Relaxed point defects in KAuS2 (P4/mbm)

Each is one defect in a periodic cell, named by the atoms that it adds and removes. Nearby atoms may have rearranged, and its site needn't be the most stable one. Unless it was free, the lattice is the bulk crystal's, which may come from another functional.

One S vacancy (Au12K12S23, charge -2), relaxed in r2SCAN+rVV10:
47
Lattice="7.4026 7.4026 0 -7.4026 7.4026 0 0 0 10.5068" pbc="T T T"
Au 0.087 3.732 0.026
S -1.038 2.665 1.744
S 2.497 8.461 1.747
S -4.829 8.559 1.737
S -1.129 9.973 1.747
S 1.139 12.243 1.748
S 4.757 6.193 1.751
S -2.542 6.27 1.758
K -0.035 0.105 3.507
K -3.617 3.675 3.503
K 3.654 3.681 3.536
Au 0.036 3.788 3.459
Au -3.696 7.416 3.496
K -0.026 7.377 3.542
Au 3.66 7.363 3.505
Au 0.002 11.111 3.495
S 1.148 4.857 5.236
S -2.569 6.269 5.248
S 2.557 8.538 5.246
S -1.131 9.981 5.248
S 1.13 12.245 5.243
S 4.829 6.266 5.252
S -4.834 8.537 5.259
S -1.214 2.493 5.416
Au 0.011 3.713 6.999
K 3.653 3.727 6.998
Au -3.701 7.399 7.001
K 0.028 7.352 7.002
Au 3.697 7.401 7.003
Au 0.007 11.109 7.001
K 3.693 11.1 6.989
K -0.005 14.791 7.006
S -1.21 2.481 8.579
S -2.564 6.263 8.743
S 1.162 4.845 8.763
S 4.828 6.254 8.753
S -4.829 8.532 8.753
S 2.564 8.536 8.758
S -1.123 9.972 8.751
S 1.142 12.233 8.759
K -0.03 0.085 10.494
K -3.6 3.666 10.493
K 3.673 3.673 10.463
Au -3.687 7.402 10.506
K -0.021 7.356 10.463
Au 3.666 7.365 10.499
Au 0.008 11.105 10.505

One Au vacancy (Au11K12S24, charge -3), relaxed in r2SCAN+rVV10:
47
Lattice="7.4026 7.4026 0 -7.4026 7.4026 0 0 0 10.5068" pbc="T T T"
K -0.079 0.36 0
Au -0.001 11.104 0.001
S 4.834 6.268 1.735
S 2.566 8.534 1.736
S -1.131 9.979 1.746
S 1.125 12.234 1.747
S -2.574 6.279 1.753
S -4.824 8.521 1.754
S -1.256 2.451 1.968
S 1.246 4.955 1.967
K -0.047 0.052 3.508
K -3.654 3.654 3.508
Au -0.002 3.701 3.5
K 3.645 3.745 3.504
Au -3.699 7.401 3.506
K 0.047 7.355 3.506
Au 3.7 7.403 3.489
Au -0.006 11.109 3.496
S 1.131 4.833 5.249
S 4.825 6.277 5.25
S -4.835 8.531 5.248
S -1.13 2.568 5.253
S -2.57 6.272 5.254
S 2.575 8.528 5.253
S -1.126 9.977 5.254
S 1.127 12.229 5.254
K -3.643 3.654 6.998
Au 0.003 3.703 7.003
K 3.655 3.746 6.994
K 0.044 7.35 6.995
Au -3.702 7.407 6.995
Au 3.7 7.402 7.014
K 7.351 7.449 6.997
Au 0.002 11.101 7.012
S -1.244 2.449 8.538
S 1.258 4.954 8.532
S -2.582 6.283 8.748
S -4.832 8.525 8.748
S 4.834 6.271 8.767
S 2.566 8.538 8.768
S -1.126 9.973 8.762
S 1.13 12.228 8.763
K -3.338 3.624 10.504
K 3.335 3.777 10.505
K 0.076 7.039 10.503
Au -3.701 7.404 10.504
Au 3.7 7.402 10.505

One interstitial K atom (Au12K13S24, charge +1), relaxed in r2SCAN+rVV10:
49
Lattice="7.4026 7.4026 0 -7.4026 7.4026 0 0 0 10.5068" pbc="T T T"
Au 0.004 3.634 -0.001
K 3.589 3.889 0
K -2.059 8.613 0.01
Au 0.089 11.274 0.003
S -1.146 2.549 1.749
S -2.74 6.103 1.731
S -4.933 8.407 1.723
S 1.26 12.374 1.724
S 1.137 4.72 1.783
S 4.817 6.274 1.756
S 2.58 8.514 1.76
S -0.968 10.261 1.881
K -0.034 0.044 3.525
Au -0.028 3.652 3.513
Au -3.736 7.356 3.483
K -0.018 7.441 3.524
Au 3.687 7.378 3.507
K 3.725 11.04 3.528
K -3.669 11.088 3.533
Au 0.191 11.335 3.552
S -2.545 6.322 5.244
S -4.754 8.558 5.242
S -1.168 2.558 5.252
S 1.089 4.788 5.253
S 4.806 6.255 5.252
S 2.553 8.487 5.251
S -0.947 10.172 5.255
S 1.353 12.434 5.26
K -0.035 0.045 6.977
Au -0.028 3.653 6.991
Au -3.73 7.362 7.004
K -0.022 7.442 6.98
Au 3.685 7.376 6.996
K 3.725 11.042 6.975
K -3.672 11.086 6.97
Au 0.184 11.334 6.963
S -0.977 10.262 8.635
S 1.138 4.719 8.723
S 4.815 6.273 8.747
S 2.579 8.514 8.741
S -1.146 2.549 8.754
S -2.733 6.109 8.758
S -4.929 8.409 8.762
S 1.255 12.375 8.789
Au -4.193 6.929 10.495
K 0.43 7.068 10.505
Au 3.724 7.415 10.505
K 7.253 7.437 10.503
K 3.717 10.939 10.502

One interstitial Au atom (Au13K12S24, charge +3), relaxed in r2SCAN+rVV10:
49
Lattice="7.4026 7.4026 0 -7.4026 7.4026 0 0 0 10.5068" pbc="T T T"
Au -0.062 3.579 -0.001
K -3.662 3.745 -0.001
K 3.493 3.813 0.002
K 0.831 6.928 0.01
K 7.278 7.406 0.008
Au 0.046 11.328 0.003
S -2.483 6.71 1.602
S -1.254 10.231 1.618
S -1.234 2.51 1.742
S 1.062 4.619 1.809
S 4.832 6.245 1.752
S -5.071 8.574 1.802
S 2.725 8.61 1.761
S 1.236 12.241 1.809
Au -0.085 3.537 3.522
K 3.643 3.737 3.543
K -3.608 3.751 3.53
K 0.182 7.29 3.524
Au 3.749 7.393 3.503
Au -3.698 7.577 3.476
Au 0.103 10.958 3.484
K -0.095 14.704 3.518
S 2.647 8.522 5.248
S -1.226 2.443 5.254
S 1.048 4.653 5.255
S 4.79 6.205 5.253
S -2.522 6.508 5.257
S -4.923 8.447 5.253
S -1.016 9.85 5.26
S 1.12 12.06 5.255
Au -0.09 3.547 6.986
K -3.63 3.734 6.961
K 3.63 3.746 6.955
K 0.184 7.296 6.981
K 7.306 7.325 6.98
Au 3.75 7.399 6.997
Au -3.689 7.592 7.031
Au 0.092 10.98 7.033
S 1.062 4.63 8.698
S 4.851 6.262 8.744
S -5.07 8.579 8.701
S 2.723 8.612 8.741
S 1.218 12.27 8.708
S -1.244 2.527 8.762
S -2.469 6.712 8.898
S -1.276 10.267 8.892
Au -4.129 7.392 10.502
Au 3.851 7.478 10.504
Au -1.618 8.476 10.498

One interstitial Au atom (Au13K12S24, charge +1), relaxed in r2SCAN+rVV10:
49
Lattice="7.4026 7.4026 0 -7.4026 7.4026 0 0 0 10.5068" pbc="T T T"
S -2.65 6.244 1.748
Au -1.781 8.41 1.748
S 2.609 8.528 1.749
S -1.143 2.576 1.751
S 1.11 4.788 1.752
S 4.794 6.249 1.75
S -4.993 8.47 1.752
S -1.232 10.577 1.751
S 1.262 12.35 1.76
Au 0.004 3.657 3.507
Au -3.866 7.322 3.529
Au 3.731 7.395 3.505
K 7.329 7.388 3.515
K 3.748 11.026 3.539
Au 0.118 11.235 3.532
K 3.611 3.687 3.551
K 0.292 7.25 3.687
S -1.115 2.521 5.246
S 4.833 6.215 5.234
S -2.609 6.302 5.248
S -1.006 10.017 5.22
S 1.149 4.726 5.282
S -4.895 8.499 5.268
S 2.66 8.519 5.285
S 1.286 12.209 5.298
Au 0.009 3.613 7.005
K -3.589 3.667 7.005
Au 3.757 7.348 7.003
Au -3.738 7.402 7.006
K 0.007 7.395 7.006
K -3.599 11.052 7.008
Au 0.123 11.086 7.009
K -0.027 14.732 7.006
S 1.15 4.726 8.728
S -4.897 8.502 8.74
S 2.662 8.521 8.72
S 1.296 12.206 8.716
S -1.115 2.521 8.763
S 4.835 6.217 8.774
S -2.611 6.305 8.768
S -0.997 10.013 8.802
K 0.298 7.252 10.325
Au 0.005 3.655 10.503
K 3.612 3.691 10.46
Au -3.872 7.324 10.48
Au 3.732 7.395 10.501
K 7.33 7.387 10.498
K 3.751 11.024 10.473
Au 0.129 11.235 10.486

K in place of one Au atom (Au11K13S24, charge -2), relaxed in r2SCAN+rVV10:
48
Lattice="7.4026 7.4026 0 -7.4026 7.4026 0 0 0 10.5068" pbc="T T T"
S -2.563 6.271 1.732
S 4.834 6.268 1.74
S -4.83 8.529 1.732
S 2.566 8.534 1.74
S -1.124 9.984 1.744
S 1.127 12.233 1.746
S -1.36 2.344 2.097
S 1.359 5.064 2.102
Au 0.001 3.702 3.513
K 3.689 3.729 3.535
Au -3.699 7.399 3.491
K 0.03 7.394 3.538
Au 3.699 7.401 3.492
K 7.372 7.416 3.536
Au 0 11.109 3.495
K 3.712 11.072 3.538
S -4.821 8.519 5.244
S -1.126 2.575 5.25
S 1.128 4.828 5.252
S -2.58 6.284 5.251
S 4.822 6.279 5.25
S 2.578 8.523 5.252
S -1.118 9.987 5.251
S 1.124 12.225 5.252
Au -0.001 3.705 6.989
K 3.694 3.728 6.964
Au -3.702 7.404 7.004
K 0.028 7.391 6.966
Au 3.701 7.401 7.011
K 7.37 7.415 6.964
Au 0.003 11.106 7.008
K 3.719 11.073 6.968
S -1.353 2.343 8.406
S 1.365 5.061 8.402
S -2.569 6.276 8.762
S 4.837 6.272 8.763
S -4.836 8.534 8.764
S 2.569 8.538 8.762
S -1.121 9.981 8.758
S 1.13 12.229 8.759
K 0.012 3.698 10.505
K 3.599 3.82 10.502
K 0.12 7.3 10.505
Au -3.7 7.401 10.501
Au 3.702 7.403 10.505
K 7.284 7.507 10.502
K 3.812 10.985 10.505
Au 0.003 11.107 10.505

Au in place of one K atom (Au13K11S24, charge +2), relaxed in r2SCAN+rVV10:
48
Lattice="7.4026 7.4026 0 -7.4026 7.4026 0 0 0 10.5068" pbc="T T T"
Au -0.001 0.003 1.492
S -0.936 2.245 1.635
S -2.725 6.197 1.63
S -5.16 8.334 1.581
S 0.934 12.566 1.633
S 1.21 4.673 1.684
S 5.164 6.473 1.686
S 2.726 8.609 1.732
S -1.209 10.137 1.683
Au 0.067 3.534 3.416
Au -3.841 7.366 3.359
K 0.027 7.413 3.366
Au -0.053 11.267 3.415
K -3.689 3.724 3.462
K 3.721 3.762 3.469
Au 3.88 7.48 3.467
K -7.38 7.409 4.502
S 1.046 4.81 5.12
S -2.578 6.371 5.064
S -4.713 8.64 5.142
S -1.045 10.003 5.119
S -1.21 2.662 5.2
S 2.605 8.458 5.169
S 1.217 12.14 5.204
S 4.764 6.219 5.26
K -3.695 3.698 6.944
Au -0.058 3.764 6.931
K -0.001 7.399 6.924
Au -3.627 7.472 6.874
Au 0.069 11.034 6.932
K -3.695 11.105 6.945
Au 3.635 7.345 6.986
K 7.362 7.374 7.722
S -4.759 8.571 8.622
S -1.181 2.655 8.68
S 1.069 4.818 8.718
S 4.723 6.198 8.736
S -2.59 6.327 8.663
S -1.064 9.981 8.717
S 1.197 12.14 8.682
S 2.562 8.455 8.77
Au 0.078 3.566 10.43
Au -3.848 7.312 10.373
K -3.717 11.054 10.39
K 3.702 11.08 10.389
Au -0.074 11.237 10.429
K -0.032 7.391 10.473
Au 3.826 7.47 10.48
